Relaxed structures: amorphous Si21Ag15Te56Se8

A learned potential made each cell by melting and quenching, and DFT then relaxed it at 0 K.

A cell of the glass, with its volume free (Ag14Se8Si20Te54), relaxed in r2SCAN+rVV10:
96
Lattice="14.2561 0 0 0 14.2561 0 0 0 14.2561" pbc="T T T"
Te 7.514 3.023 0.138
Te 14.05 5.192 0.057
Se 10.832 7.388 0.306
Si 12.295 12.781 0.492
Te 4.535 8.483 0.59
Te 0.531 8.717 0.599
Te 8.139 10.385 0.769
Ag 5.957 0.854 1.079
Te 2.204 4.118 1.31
Te 10.235 13.988 1.289
Te 7.836 6.223 1.913
Si 6.72 8.498 1.863
Te 1.343 11.107 1.914
Te 11.872 2.331 2.246
Si 13.216 11.878 2.431
Te 1.743 0.123 2.511
Te 12.55 5.108 2.465
Te 5.515 12.76 2.503
Te 4.66 2.678 2.874
Te 11.751 9.839 2.901
Ag 9.451 11.664 2.896
Te 3.722 6.606 3.26
Te 1.207 7.774 3.314
Ag 6.375 4.693 3.709
Te 8.07 2.144 3.854
Te 9.811 6.957 3.942
Ag 13.883 1.2 4.076
Si 3.614 13.572 4.05
Si 6.457 9.007 4.152
Si 13.049 13.104 4.426
Te 7.092 11.445 4.61
Te 1.155 3.542 4.661
Ag 13.905 6.041 4.836
Se 4.297 8.714 4.81
Te 10.496 13.286 4.948
Si 4.302 1.351 5.022
Si 7.81 7.498 5.377
Te 10.012 3.17 5.493
Si 11.934 10.133 5.461
Te 2.841 11.754 5.498
Se 13.833 11.378 5.824
Te 6.605 1.162 6.137
Se 6.691 5.678 6.146
Te 11.909 7.685 6.193
Te 12.138 1.464 6.34
Si 2.538 2.286 6.361
Ag 10.191 11.341 6.802
Ag 5.092 11.534 6.913
Se 1.16 0.569 7.052
Te 1.402 6.478 7.098
Te 8.996 8.796 7.23
Te 13.009 3.986 7.483
Ag 8.769 2.435 8.03
Te 4.996 7.412 7.99
Te 1.116 9 8.012
Te 9.302 5.319 8.39
Te 3.371 3.551 8.466
Te 6.634 9.973 8.491
Te 4.817 13.865 8.522
Te 8.425 12.329 8.848
Te 11.973 10.582 8.879
Si 2.349 14.192 8.914
Te 3.471 9.376 9.437
Te 10.908 1.001 9.497
Ag 0.929 5.196 9.608
Si 12.189 3.186 9.742
Te 1.048 12.314 9.89
Ag 12.657 13.101 10.048
Si 2.211 1.947 10.105
Te 12.8 6.745 10.081
Te 6.911 2.507 10.245
Si 10.955 5.102 10.32
Si 9.957 10.911 10.309
Si 7.804 4.928 10.391
Te 5.653 6.286 10.594
Te 14.242 2.731 11.176
Ag 4.889 13.576 11.241
Te 8.999 8.842 11.353
Se 10.528 12.383 11.935
Se 9.392 5.19 12.043
Te 2.243 6.051 11.974
Si 8.002 1.587 12.336
Te 13.723 9.972 12.311
Te 3.063 11.751 12.256
Te 10.534 1.497 12.377
Te 3.308 1.757 12.391
Ag 12.604 7.353 12.709
Te 5.467 10.427 12.952
Te 6.92 13.698 13.039
Si 3.316 4.206 13.232
Si 11.668 10.986 13.348
Se 13.614 14.036 13.379
Te 5.73 5.058 13.629
Si 10.078 9.248 13.641
Ag 13.299 2.32 14.105
Ag 1.655 13.088 14.189

A cell of the glass, with its volume free (Ag16Se8Si22Te58), relaxed in r2SCAN+rVV10:
104
Lattice="14.6692 0 0 0 14.6692 0 0 0 14.6692" pbc="T T T"
Si 2.859 8.061 0.225
Se 13.867 9.526 0.327
Te 13.28 5.494 0.583
Te 4.225 6.084 0.773
Si 10.376 8.737 1.035
Te 10.554 11.253 1.134
Si 13.737 13.274 1.133
Te 2.091 4.436 1.367
Ag 4.791 13.64 1.353
Te 5.703 2.943 1.51
Te 7.952 8.247 1.463
Te 7.515 13.382 1.513
Te 11.714 0.097 1.623
Si 8.233 5.708 1.689
Si 13.037 11.069 1.773
Se 10.165 4.704 1.95
Te 2.65 12.08 2.009
Te 1.118 8.484 2.064
Te 1.069 14.525 2.177
Se 14.378 2.422 2.555
Te 11.834 7.649 2.901
Te 4.115 1.228 3.358
Te 8.73 1.218 3.651
Te 6.789 5.148 3.761
Te 6.792 11.906 3.831
Se 12.12 13.678 4.042
Te 5.628 7.749 4.112
Te 13.188 9.966 4.132
Te 2.881 7.52 4.234
Ag 2.663 10.3 4.52
Ag 9.649 3.886 4.57
Si 14.318 2.845 4.731
Ag 6.428 14.618 4.691
Ag 14.656 14.339 4.758
Te 14.281 5.354 4.983
Te 9.231 11.179 4.984
Si 10.559 0.361 5.098
Te 10.044 7.358 5.127
Si 3.424 2.109 5.62
Te 0.527 11.744 5.643
Te 11.982 2.408 5.92
Se 1.149 1.639 6.134
Ag 11.683 5.343 6.068
Te 3.86 4.464 6.355
Si 9.878 13.187 6.442
Ag 1.542 6.706 6.591
Ag 11.355 9.446 6.556
Te 4.464 11.063 6.605
Ag 5.815 8.696 6.8
Se 8.216 2.754 6.932
Te 5.065 0.78 7.049
Te 7.819 7.022 7.444
Te 13.881 8.217 7.378
Ag 6.366 4.56 7.479
Si 0.517 10.302 7.741
Te 11.952 12.306 7.654
Si 2.815 9.967 8.211
Te 3.519 7.595 8.427
Te 8.309 13.182 8.417
Te 3.521 13.585 8.445
Te 0.803 4.714 8.793
Te 10.89 5.1 8.847
Si 9.219 3.129 8.873
Ag 3.418 3.656 9.064
Te 10.4 9.222 9.264
Te 14.559 0.779 9.548
Si 10.171 11.797 9.468
Te 10.881 1.306 9.648
Si 8.21 8.006 9.73
Te 14.358 11.21 9.993
Te 2.639 0.935 10.221
Si 14.291 3.223 10.373
Te 6.143 5.04 10.365
Ag 13.409 8.642 10.362
Te 5.735 11.446 10.379
Si 11.946 3.508 10.525
Te 2.831 11.134 10.532
Te 6.412 0.901 10.621
Ag 2.309 6.326 10.597
Si 7.744 3.068 10.74
Se 13.331 6.203 11.316
Se 8.431 6.353 11.336
Te 6.575 8.997 11.365
Te 3.781 4.246 11.812
Te 10.474 12.142 11.894
Ag 13.502 0.386 12.005
Ag 10.659 0.189 12.239
Te 1.024 3.139 12.576
Si 11.026 3.889 12.664
Ag 12.68 10.53 12.669
Si 8.74 3.332 12.885
Te 1.33 7.529 12.912
Si 6.496 0.294 13.076
Si 12.002 5.993 13.134
Te 10.832 8.256 13.212
Te 6.596 12.456 13.422
Te 14.346 12.89 13.404
Te 12.311 2.032 13.842
Te 2.507 11.447 13.912
Te 8.707 1.08 14.042
Si 0.742 5.275 14.036
Te 7.073 4.827 14.154
Te 4.451 1.239 14.278
Te 4.677 9.731 14.511

A cell of the glass, with its volume free (Ag14Se8Si20Te54), relaxed in r2SCAN+rVV10:
96
Lattice="14.3955 0 0 0 14.3955 0 0 0 14.3955" pbc="T T T"
Te 12.666 5.153 0.34
Si 13.604 8.711 0.507
Te 11.598 11.996 0.682
Te 2.89 9.539 1.222
Se 12.104 1.699 1.251
Te 5.089 12.856 1.301
Si 1.158 7.655 1.395
Te 0.928 13.902 1.392
Te 6.836 9.117 1.676
Ag 3.073 1.252 2.046
Si 7.138 6.576 1.998
Si 8.403 0.196 2.202
Te 5.563 2.496 2.332
Te 11.835 9.431 2.301
Te 9.233 12.169 2.296
Ag 11.851 6.457 2.533
Te 13.765 3.003 2.739
Si 6.172 0.04 2.933
Se 9.053 5.992 2.937
Si 4.61 8.623 2.854
Te 9.39 2.276 3.213
Te 4.875 6.131 3.244
Si 0.277 0.785 3.515
Te 14.373 10.719 3.577
Te 1.281 6.663 3.717
Ag 10.597 12.72 4.52
Te 2.495 11.857 4.689
Te 2.357 1.01 4.816
Te 7.052 2.809 4.835
Si 14.343 8.519 4.88
Te 8.644 9.475 4.922
Te 12.003 7.621 4.97
Te 12.969 13.943 4.958
Te 4.261 9.462 5.218
Te 5.559 13.699 5.2
Ag 8.081 5.388 5.351
Ag 6.581 11.17 5.44
Ag 5.426 6.495 5.971
Se 8.95 14.344 6.047
Te 12.387 2.084 6.206
Te 10.636 10.721 6.471
Te 4.766 3.792 6.775
Te 7.739 7.597 7.027
Si 1.453 11.367 7
Te 0.752 8.901 7.252
Si 10.347 1.176 7.408
Te 12.224 5.22 7.481
Si 9.169 12.571 7.554
Te 8.994 3.365 7.683
Te 2.321 2.741 7.817
Te 13.945 12.815 7.78
Se 7.187 11.698 8.096
Te 3.535 11.992 8.27
Ag 0.183 5.836 8.572
Ag 6.417 3.496 8.939
Te 2.814 6.389 8.85
Ag 8.367 9.578 8.997
Si 10.601 4.59 9.282
Te 10.452 13.884 9.332
Se 13.942 2.066 9.461
Te 6.773 6.16 9.8
Te 5.877 14.304 9.865
Te 10.887 9.825 10.232
Te 0.022 11.362 10.2
Te 2.651 3.999 10.377
Si 2.305 12.409 10.433
Si 9.143 5.947 10.603
Te 3.217 8.43 10.648
Ag 13.897 4.346 10.957
Se 2.349 0.207 11.08
Te 7.403 1.981 11.066
Te 11.319 2.961 11.111
Te 13.118 6.98 11.1
Si 0.22 1.019 11.323
Ag 5.059 3.276 11.428
Si 9.552 8.127 11.488
Te 7.086 9.014 11.54
Ag 0.723 8.819 11.682
Si 5.841 12.896 11.96
Te 3.762 11.405 12.309
Te 12.834 13.948 12.399
Te 9.222 4.256 12.546
Ag 10.818 10.925 12.735
Te 7.872 11.544 12.671
Se 0.53 2.487 13.114
Te 4.3 6.318 13.141
Si 12.382 7.279 13.505
Se 10.158 7.981 13.713
Te 0.097 10.692 13.701
Te 4.236 1.904 13.823
Ag 5.125 8.913 13.771
Si 5.845 14.363 13.802
Te 8.307 0.591 14.094
Te 1.68 5.703 14.245
Si 13.753 0.898 14.296
Te 6.667 5.236 14.283

A cell of the glass, with its volume free (Ag16Se8Si22Te58), relaxed in r2SCAN+rVV10:
104
Lattice="14.6681 0 0 0 14.6681 0 0 0 14.6681" pbc="T T T"
Si 8.19 10.76 0.298
Si 11.274 0.066 0.381
Te 3.128 12.764 0.483
Ag 0.137 6.879 0.598
Te 14.167 12.298 0.594
Se 10.487 2.141 0.799
Si 13.548 0.082 0.998
Se 4.89 9.11 0.969
Si 4.572 6.763 1.071
Se 10.279 11.018 1.169
Si 5.42 13.536 1.198
Si 6.93 9.627 1.93
Te 2.949 1.98 1.993
Te 7.028 2.776 1.988
Si 5.289 1.023 2.221
Te 10.011 13.472 2.244
Ag 13.396 5.27 2.564
Te 8.174 7.526 2.581
Te 1.431 8.519 2.626
Te 12.157 7.881 2.708
Se 4.527 6.02 3.228
Te 13.786 0.995 3.322
Se 13.408 11.446 3.276
Ag 10.183 1.707 3.373
Si 5.312 12.712 3.369
Te 2.836 12.095 3.695
Ag 1.758 0.1 3.822
Te 11.062 4.327 3.847
Si 13.941 9.308 3.784
Te 0.933 4.455 4.007
Si 2.345 6.468 3.963
Te 7.031 11.042 4.064
Si 10.063 8.051 4.247
Ag 11.822 13.941 4.284
Te 5.783 0.211 4.579
Ag 14.447 12.974 5.055
Si 9.904 5.935 5.336
Se 10.025 9.968 5.348
Te 4.936 9.073 5.433
Te 7.468 4.931 5.507
Te 9.329 1.042 5.954
Te 4.171 3.236 6.18
Te 14.171 9.181 6.288
Te 3.108 7.104 6.376
Te 3.339 11.279 6.362
Te 2.482 0.629 6.539
Te 13.155 2.745 6.5
Te 13.533 6.487 6.48
Te 11.908 13.305 7.018
Si 8.015 2.983 7.063
Se 1.094 13.091 7.222
Si 11.421 1.063 7.51
Ag 5.297 5.58 7.519
Te 10.915 6.604 7.612
Si 0.621 1.952 7.651
Ag 9.307 13.26 7.934
Te 5.901 1.901 8.023
Te 7.254 11.471 7.951
Te 11.051 9.683 8.059
Ag 1.75 8.476 8.445
Te 7.825 7.196 8.568
Si 8.559 9.504 8.806
Te 1.686 3.898 8.923
Te 9.423 3.864 8.952
Te 4.626 8.742 9.232
Te 14.469 0.6 9.642
Si 10.183 1.551 9.562
Te 0.417 10.755 9.722
Te 4.059 12.689 9.843
Te 8.149 0.216 9.94
Te 5.576 4.553 10.185
Te 11.588 11.682 10.188
Si 2.969 10.419 10.304
Te 0.561 6.847 10.418
Si 14.532 3.041 10.553
Te 12.449 4.415 10.632
Ag 2.328 0.133 10.728
Te 7.857 10.944 10.775
Te 11.772 9 10.866
Ag 3.404 2.96 10.979
Te 5.229 7.068 11.44
Si 0.23 9.017 11.663
Te 11.399 1.918 11.797
Te 9.446 5.731 12.079
Ag 2.652 6.367 12.055
Ag 5.62 12.679 12.081
Ag 2.614 12.485 12.385
Te 14.613 13.37 12.539
Te 4.279 0.92 12.678
Te 2.573 9.635 12.699
Te 0.839 3.036 12.923
Te 10.635 13.684 12.874
Se 8.405 9.315 13.232
Ag 9.262 3.174 13.263
Ag 10.971 9.084 13.638
Te 13.676 9.092 13.859
Si 0.377 0.745 13.966
Te 6.493 3.438 13.986
Te 7.312 13.112 14.21
Te 6.652 6.207 14.341
Te 12.989 4.844 14.493
Te 10.598 6.231 14.509
Si 2.623 0.535 14.594
Te 2.614 5.688 14.65

A cell of the glass, with its volume free (Ag14Se8Si20Te54), relaxed in r2SCAN+rVV10:
96
Lattice="14.3601 0 0 0 14.3601 0 0 0 14.3601" pbc="T T T"
Te 2.138 6.328 0.072
Ag 12.472 6.287 0.722
Te 11.135 8.748 0.784
Te 10.203 4.47 0.949
Te 6.653 6.886 0.932
Te 7.734 9.696 1.107
Te 0.642 10.635 1.077
Ag 7.409 2.689 1.29
Te 5.199 4.311 1.427
Te 9.675 1.33 1.735
Ag 11.484 11.376 1.998
Ag 5.279 10.554 2.077
Si 8.622 5.922 2.22
Te 0.816 7.84 2.188
Se 3.747 12.756 2.167
Te 9.103 12.922 2.254
Si 10.18 7.584 2.806
Si 2.345 11.197 2.959
Se 2.072 0.99 3.536
Te 6.053 0.99 3.477
Te 12.551 1.914 3.488
Te 3.196 8.84 3.484
Te 12.029 5.972 3.679
Te 12.938 13.553 3.908
Te 1.007 4.6 3.97
Si 7.588 5.085 4.174
Te 13.02 10.019 4.279
Te 9.314 9.364 4.401
Si 0.444 2.256 4.532
Se 6.058 6.8 4.541
Te 5.928 11.075 4.737
Si 5.054 13.469 4.945
Si 6.664 3.001 4.977
Se 1.622 11.817 5.088
Te 8.939 13.239 5.061
Si 2.748 13.797 5.073
Si 13.017 7.696 5.245
Si 11.353 13.18 5.847
Si 8.904 5.03 6.138
Si 9.326 7.516 6.079
Te 4.527 3.661 6.248
Se 8.509 2.592 6.253
Te 0.963 7.64 6.329
Si 5.383 6.011 6.614
Te 0.041 1.798 7.025
Te 0.744 4.801 6.979
Te 12.133 10.94 7.006
Ag 5.411 9.832 7.158
Te 11.239 4.705 7.279
Te 5.647 14.302 7.343
Te 2.667 0.556 7.414
Te 11.603 7.585 7.445
Te 11.376 0.508 7.693
Si 7.389 5.82 7.735
Te 3.841 7.602 7.82
Te 7.924 8.315 8.043
Te 9.053 13.251 8.391
Te 6.045 12.002 8.866
Ag 0.219 7.931 9.06
Te 1.06 10.839 9.058
Se 7.276 4.264 9.388
Te 0.04 5.146 9.839
Ag 1.99 13.452 9.763
Ag 4.838 9.292 9.871
Te 11.277 11.12 9.958
Ag 11.622 4.675 10.057
Ag 10.144 8.615 10.178
Te 8.371 0.745 10.399
Se 13.886 14.212 10.616
Te 3.634 1.153 10.92
Ag 1.683 3.178 10.9
Si 13.613 10.721 10.856
Ag 4.477 12.807 11.076
Si 7.905 5.484 11.203
Te 7.518 9.694 11.267
Se 9.972 6.32 11.437
Te 2.888 10.48 11.398
Te 6.015 7.209 11.527
Te 13.554 8.357 11.646
Si 14.171 1.85 11.815
Te 3.713 5.06 11.802
Te 11.925 2.93 12.224
Si 13.772 12.592 12.293
Te 8.681 13.39 12.521
Te 7.596 3.396 12.689
Ag 1.683 8.378 12.732
Si 5.152 3.702 13.347
Si 6.473 10.401 13.426
Te 6.014 12.883 13.416
Te 4.095 1.454 13.634
Te 14.196 4.731 13.702
Te 11.725 12.646 13.682
Te 1.401 13.086 13.848
Te 4.213 9.457 14.012
Te 0.35 1.423 14.304
Ag 11.814 0.994 14.355

A cell of the glass, with its volume free (Ag16Se8Si22Te58), relaxed in r2SCAN+rVV10:
104
Lattice="14.7363 0 0 0 14.7363 0 0 0 14.7363" pbc="T T T"
Te 13.114 8.789 0.095
Si 2.708 10.575 0.121
Te 13.161 0.815 0.386
Ag 7.972 6.286 0.417
Si 9.277 10.558 0.466
Se 3.644 12.59 0.675
Si 1.892 13.952 1.213
Te 8.291 3.525 1.32
Te 13.926 11.189 1.534
Ag 4.719 4.282 1.638
Te 12.661 4.624 1.629
Te 2.52 6.06 1.688
Te 10.886 14.587 1.708
Te 7.315 11.288 1.926
Te 3.249 1.214 2.072
Ag 4.281 8.209 2.146
Te 10.447 9.063 2.12
Te 1.458 9.565 2.083
Ag 13.56 7.155 2.367
Si 10.433 4.028 2.579
Te 6.848 7.087 2.729
Si 8.133 9.206 3.157
Te 0.387 13.503 3.192
Te 10.829 1.781 3.832
Se 6.95 0.368 4.001
Te 2.366 11.585 4.194
Te 13.801 2.23 4.264
Te 9.426 5.721 4.266
Te 7.598 2.909 4.407
Te 4.943 4.102 4.452
Ag 13.316 5.144 4.49
Te 2.339 5.649 4.593
Te 4.508 9.524 4.57
Te 14.588 7.909 4.836
Se 1.637 2.054 5.008
Te 10.312 12.774 5.232
Te 12.854 10.084 5.364
Si 8.149 14.106 5.636
Si 3.656 7.5 5.793
Te 8.249 9.007 5.769
Se 3.44 13.471 5.834
Si 1.858 0.196 6.339
Ag 10.936 8.389 6.312
Se 6.777 12.444 6.392
Te 11.284 5.669 6.46
Si 8.752 11.332 6.591
Si 13.311 1.593 6.689
Te 5.537 6.166 6.872
Ag 14.421 6.09 6.954
Te 14.281 13.998 7.004
Te 10.83 2.116 7.229
Te 7.09 2.766 7.35
Si 8.641 0.773 7.465
Si 2.891 8.34 7.845
Te 1.645 10.56 7.83
Ag 8.939 4.717 7.919
Ag 12.9 9.722 7.997
Te 2.782 1.753 8.083
Te 14.387 3.46 8.061
Te 5.221 8.358 8.882
Te 9.404 10.783 9.002
Te 1.294 6.871 9.127
Se 4.694 13.253 9.251
Te 8.79 6.87 9.615
Si 2.512 12.354 9.566
Ag 0.565 13.817 9.74
Te 7.917 14.691 9.74
Te 12.021 3.822 9.757
Ag 11.235 8.021 9.766
Si 3.982 0.6 9.961
Te 3.174 4.508 10.166
Te 12.02 13.858 10.181
Si 9.612 12.948 10.325
Ag 0.921 9.469 10.485
Te 12.968 9.932 10.653
Te 5.347 2.564 10.828
Se 14.712 1.502 10.886
Si 12.375 1.544 11.024
Te 9.2 3.235 11.089
Ag 4.714 6.844 11.114
Te 3.311 10.674 11.338
Si 8.676 5.646 11.812
Te 13.979 5.682 11.805
Si 1.628 4.885 12.218
Te 3.083 14.472 12.173
Si 8.874 12.272 12.501
Ag 11.309 8.865 12.613
Se 14.561 12.411 12.611
Te 8.585 9.743 12.817
Si 1.071 1.051 12.87
Te 6.413 5.603 12.879
Ag 0.26 8.282 12.943
Si 1.28 10.608 12.945
Te 10.949 2.04 13.074
Te 6.639 13.138 13.181
Te 2.703 6.957 13.347
Ag 12.291 4.463 13.6
Te 10.275 6.412 13.577
Te 1.53 3.197 14.109
Te 10.814 12.353 14.191
Si 0.281 14.034 14.211
Te 4.751 9.246 14.359
Te 7.403 0.836 14.634
Te 4.873 2.069 14.618
